Relaxed crystal structures

ZrPd5Ga2 (I4/mmm), relaxed in r2SCAN:
{"group": "I4/mmm", "cell": {"a": 4.056, "c": 14.796}, "sites": [["Zr", "2a", 0, 0, 0], ["Pd", "2b", 0, 0, 0.5], ["Pd", "8g", 0, 0.5, 0.1356], ["Ga", "4e", 0, 0, 0.2543]]}

ZrV2Ga4 (I4/mmm), relaxed in r2SCAN:
{"group": "I4/mmm", "cell": {"a": 6.453, "c": 5.219}, "sites": [["Zr", "2a", 0, 0, 0], ["V", "4d", 0, 0.5, 0.25], ["Ga", "8h", 0.3032, 0.3032, 0]]}

ZrPt5Ga2 (I4/mmm), relaxed in r2SCAN:
{"group": "I4/mmm", "cell": {"a": 4.021, "c": 15.298}, "sites": [["Zr", "2a", 0, 0, 0], ["Pt", "2b", 0, 0, 0.5], ["Pt", "8g", 0, 0.5, 0.134], ["Ga", "4e", 0, 0, 0.2554]]}

ZrPt5GaAl (I4mm), relaxed in r2SCAN:
{"group": "I4mm", "cell": {"a": 4.014, "c": 15.245}, "sites": [["Zr", "2a", 0, 0, 0], ["Pt", "2a", 0, 0, 0.4985], ["Pt", "4b", 0, 0.5, 0.1347], ["Pt", "4b", 0, 0.5, 0.864], ["Ga", "2a", 0, 0, 0.2537], ["Al", "2a", 0, 0, 0.7455]]}

PtAl (P213), no spin, relaxed in r2SCAN:
{"group": "P2_13", "cell": {"a": 4.879}, "sites": [["Pt", "4a", 0.1549, 0.1549, 0.1549], ["Al", "4a", 0.844, 0.844, 0.844]]}

Zr2Pt2GaSb (I-42d), relaxed in r2SCAN:
{"group": "I-42d", "cell": {"a": 6.292, "c": 12.566}, "sites": [["Ga", "4a", 0, 0, 0], ["Sb", "4b", 0, 0, 0.5], ["Zr", "8c", 0, 0, 0.2446], ["Pt", "8d", 0.2442, 0.25, 0.125]]}

Zr4Pt4Ga2SbTe (I-4), no spin, relaxed in r2SCAN:
{"group": "I-4", "cell": {"a": 6.308, "c": 12.619}, "sites": [["Zr", "4e", 0, 0, 0.245], ["Zr", "4f", 0, 0.5, 0.0066], ["Pt", "8g", 0.2399, 0.2523, 0.1241], ["Ga", "2a", 0, 0, 0], ["Ga", "2c", 0, 0.5, 0.25], ["Sb", "2b", 0, 0, 0.5], ["Te", "2d", 0, 0.5, 0.75]]}

Zr4Pt4Ga2SbHTe (P1), no spin, relaxed in r2SCAN:
{"group": "P1", "cell": {"a": 6.368, "b": 6.317, "c": 7.791, "alpha": 64.88, "beta": 65.83, "gamma": 90}, "sites": [["Ga", "1a", 0, 0, 0], ["Ga", "1a", 0.7432, 0.2711, 0.5153], ["Sb", "1a", 0.5014, 0.5171, -0.0031], ["Te", "1a", 0.2425, 0.7531, 0.5177], ["Zr", "1a", 0.7456, 0.808, 0.4715], ["Zr", "1a", 0.2482, 0.254, 0.5129], ["Zr", "1a", 0.5061, 0.0188, 0.9967], ["Zr", "1a", 0.9582, 0.4599, 0.0474], ["Pt", "1a", 0.1353, 0.1351, 0.2575], ["Pt", "1a", 0.6256, 0.6342, 0.2557], ["Pt", "1a", 0.3663, 0.8933, 0.7673], ["Pt", "1a", 0.8737, 0.3777, 0.7501], ["H", "1a", 0.6949, 0.1301, 0.2622]]}

Zr2Pt2GaAs (I-42d), relaxed in r2SCAN:
{"group": "I-42d", "cell": {"a": 6.172, "c": 12.414}, "sites": [["Ga", "4a", 0, 0, 0], ["As", "4b", 0, 0, 0.5], ["Zr", "8c", 0, 0, 0.246], ["Pt", "8d", 0.2495, 0.25, 0.125]]}

Zr2Pt2GaSb (P-4m2), relaxed in r2SCAN:
{"group": "P-4m2", "cell": {"a": 4.448, "c": 6.28}, "sites": [["Ga", "1a", 0, 0, 0], ["Sb", "1c", 0.5, 0.5, 0.5], ["Zr", "1b", 0.5, 0.5, 0], ["Zr", "1d", 0, 0, 0.5], ["Pt", "2g", 0, 0.5, 0.2465]]}

Zr2Pt2GaSb (Pmc21), relaxed in r2SCAN:
{"group": "Pmc2_1", "cell": {"a": 4.229, "b": 7.916, "c": 6.733}, "sites": [["Zr", "2a", 0, 0.4302, 0.01], ["Ga", "2a", 0, 0.842, 0.1912], ["Pt", "2a", 0, 0.8556, 0.7991], ["Zr", "2b", 0.5, 0.0583, 1.0063], ["Sb", "2b", 0.5, 0.6526, 0.8204], ["Pt", "2b", 0.5, 0.6762, 0.2237]]}
